Relaxed point defects in Sc5Ga6 (Cmmm)

Each is one defect in a periodic cell, named by the atoms that it adds and removes. Nearby atoms may have rearranged, and its site needn't be the most stable one. Unless it was free, the lattice is the bulk crystal's, which may come from another functional.

One Sc vacancy (Ga54Sc44, net moment 6.3 μB), relaxed in r2SCAN:
98
Lattice="11.8382 0 0 0 0 -11.8422 -29.5955 13.8216 0" pbc="T T T"
Ga -21.745 11.152 -10.125
Ga -13.769 11.152 -10.125
Ga 5.919 1.142 -9.883
Ga -1.953 1.166 -9.864
Ga 1.953 1.166 -9.864
Ga -3.945 2.593 -9.876
Ga 0 2.632 -9.861
Ga 3.945 2.593 -9.876
Sc -7.886 5.455 -9.862
Sc -3.952 5.455 -9.862
Sc 0 5.471 -9.85
Sc -17.757 8.314 -9.868
Sc -13.801 8.302 -9.898
Sc -9.875 8.302 -9.898
Ga -23.676 12.6 -9.897
Ga -19.749 12.619 -9.864
Ga -15.766 12.619 -9.864
Ga -17.757 11.201 -9.789
Sc -11.838 10.568 -7.965
Sc -5.919 3.227 -7.911
Sc -1.978 3.238 -7.888
Sc 1.978 3.238 -7.888
Ga -9.861 6.095 -7.893
Ga -5.919 6.097 -7.893
Ga -1.977 6.095 -7.893
Ga -15.776 7.706 -7.898
Ga -11.838 7.714 -7.912
Ga -7.9 7.706 -7.898
Sc -19.804 10.551 -7.928
Sc -15.711 10.551 -7.928
Sc -25.644 13.819 -7.907
Sc -21.709 13.819 -7.907
Sc -17.757 13.791 -7.895
Ga -1.977 1.155 -5.921
Ga 1.977 1.155 -5.921
Ga 5.919 1.169 -5.921
Ga -3.949 2.609 -5.921
Ga 0 2.599 -5.921
Ga 3.949 2.609 -5.921
Sc -7.892 5.474 -5.921
Sc -3.946 5.474 -5.921
Sc 0 5.485 -5.921
Sc -17.757 8.315 -5.921
Sc -13.802 8.324 -5.921
Sc -9.874 8.324 -5.921
Ga -21.728 11.166 -5.921
Ga -17.757 11.157 -5.921
Ga -13.786 11.166 -5.921
Ga -23.676 12.622 -5.921
Ga -19.735 12.606 -5.921
Ga -15.779 12.606 -5.921
Sc -1.978 3.238 -3.954
Sc 1.978 3.238 -3.954
Sc -5.919 3.227 -3.931
Ga -9.861 6.095 -3.949
Ga -5.919 6.097 -3.949
Ga -1.977 6.095 -3.949
Ga -15.776 7.706 -3.944
Ga -11.838 7.714 -3.93
Ga -7.9 7.706 -3.944
Sc -19.804 10.551 -3.914
Sc -15.711 10.551 -3.914
Sc -11.838 10.568 -3.877
Sc -25.644 13.819 -3.935
Sc -21.709 13.819 -3.935
Sc -17.757 13.791 -3.947
Ga -17.757 11.201 -2.054
Ga 5.919 1.142 -1.96
Ga -1.953 1.166 -1.978
Ga 1.953 1.166 -1.978
Ga -3.945 2.593 -1.966
Ga 0 2.632 -1.981
Ga 3.945 2.593 -1.966
Sc -7.886 5.455 -1.98
Sc -3.952 5.455 -1.98
Sc 0 5.471 -1.992
Sc -17.757 8.314 -1.974
Ga -19.749 12.619 -1.978
Ga -15.766 12.619 -1.978
Sc -13.801 8.302 -1.944
Sc -9.875 8.302 -1.944
Ga -23.676 12.6 -1.945
Ga -21.745 11.152 -1.717
Ga -13.769 11.152 -1.717
Sc 0 0 0
Sc 3.882 0.051 0
Sc 7.956 0.051 0
Sc -5.919 3.232 0
Sc -1.979 3.235 0
Sc 1.979 3.235 0
Ga -9.844 6.063 0
Ga -5.919 6.082 0
Ga -1.995 6.063 0
Ga -11.838 7.627 0
Ga -15.793 7.684 0
Ga -7.883 7.684 0
Sc -19.576 10.544 0
Sc -15.938 10.544 0

One Ga vacancy (Ga53Sc45, net moment 6.9 μB), relaxed in r2SCAN:
98
Lattice="11.8382 0 0 0 0 -11.8422 -29.5955 13.8216 0" pbc="T T T"
Sc -5.919 3.189 -11.813
Sc -1.992 3.256 -11.83
Sc 1.992 3.256 -11.83
Ga -9.864 6.121 -11.832
Ga -5.919 6.074 -11.84
Ga -1.974 6.121 -11.832
Ga -15.79 7.704 -11.832
Ga -7.887 7.704 -11.832
Sc -19.745 10.576 -11.832
Sc -15.77 10.576 -11.832
Sc -11.838 10.601 -11.781
Ga 5.919 0.858 -9.869
Ga -1.94 1.192 -9.869
Ga 1.94 1.192 -9.869
Ga -3.992 2.529 -9.869
Ga 3.992 2.529 -9.869
Ga 0 2.665 -9.869
Sc -7.891 5.452 -9.869
Sc -3.948 5.452 -9.869
Sc 0 5.502 -9.869
Sc -17.757 8.325 -9.869
Sc -13.807 8.398 -9.869
Sc -9.869 8.398 -9.869
Ga -17.757 11.201 -9.869
Ga -21.752 11.278 -9.869
Ga -13.763 11.278 -9.869
Ga -19.729 12.652 -9.869
Ga -15.785 12.652 -9.869
Sc -11.838 10.601 -7.956
Sc 0 0.002 -7.894
Sc 3.891 0.025 -7.893
Sc 7.947 0.025 -7.893
Sc -5.919 3.189 -7.924
Sc -1.992 3.256 -7.907
Sc 1.992 3.256 -7.907
Ga -9.864 6.121 -7.905
Ga -5.919 6.074 -7.897
Ga -1.974 6.121 -7.905
Ga -15.79 7.704 -7.905
Ga -11.838 7.737 -7.893
Ga -7.887 7.704 -7.905
Sc -19.745 10.576 -7.905
Sc -15.77 10.576 -7.905
Ga -23.676 12.639 -5.951
Ga -1.958 1.19 -5.912
Ga 1.958 1.19 -5.912
Ga 5.919 1.175 -5.89
Ga -3.947 2.616 -5.933
Ga 3.947 2.616 -5.933
Ga 0 2.652 -5.926
Sc -7.896 5.483 -5.923
Sc -3.942 5.483 -5.923
Sc 0 5.5 -5.927
Sc -17.757 8.329 -5.931
Sc -13.816 8.341 -5.925
Sc -9.86 8.341 -5.925
Ga -21.708 11.202 -5.933
Ga -17.757 11.183 -5.932
Ga -13.807 11.202 -5.933
Ga -19.72 12.642 -5.914
Ga -15.794 12.642 -5.914
Sc 0 0 -3.947
Sc -5.919 3.263 -3.947
Sc -1.983 3.265 -3.947
Sc 1.983 3.265 -3.947
Ga -9.864 6.115 -3.947
Ga -5.919 6.107 -3.947
Ga -1.974 6.115 -3.947
Ga -15.788 7.718 -3.947
Ga -11.838 7.724 -3.947
Ga -7.889 7.718 -3.947
Sc -19.736 10.568 -3.947
Sc -15.779 10.568 -3.947
Sc -11.838 10.575 -3.947
Sc -25.656 13.818 -3.947
Sc -21.697 13.818 -3.947
Ga -1.958 1.19 -1.983
Ga 1.958 1.19 -1.983
Ga 5.919 1.175 -2.005
Ga -3.947 2.616 -1.962
Ga 3.947 2.616 -1.962
Ga 0 2.652 -1.968
Sc -7.896 5.483 -1.972
Sc -3.942 5.483 -1.972
Sc 0 5.5 -1.968
Sc -17.757 8.329 -1.964
Sc -13.816 8.341 -1.97
Sc -9.86 8.341 -1.97
Ga -21.708 11.202 -1.961
Ga -17.757 11.183 -1.963
Ga -13.807 11.202 -1.961
Ga -19.72 12.642 -1.981
Ga -15.794 12.642 -1.981
Ga -23.676 12.639 -1.944
Sc 0 0.002 -0.001
Sc 3.891 0.025 -0.002
Sc 7.947 0.025 -0.002
Ga -11.838 7.737 -0.001
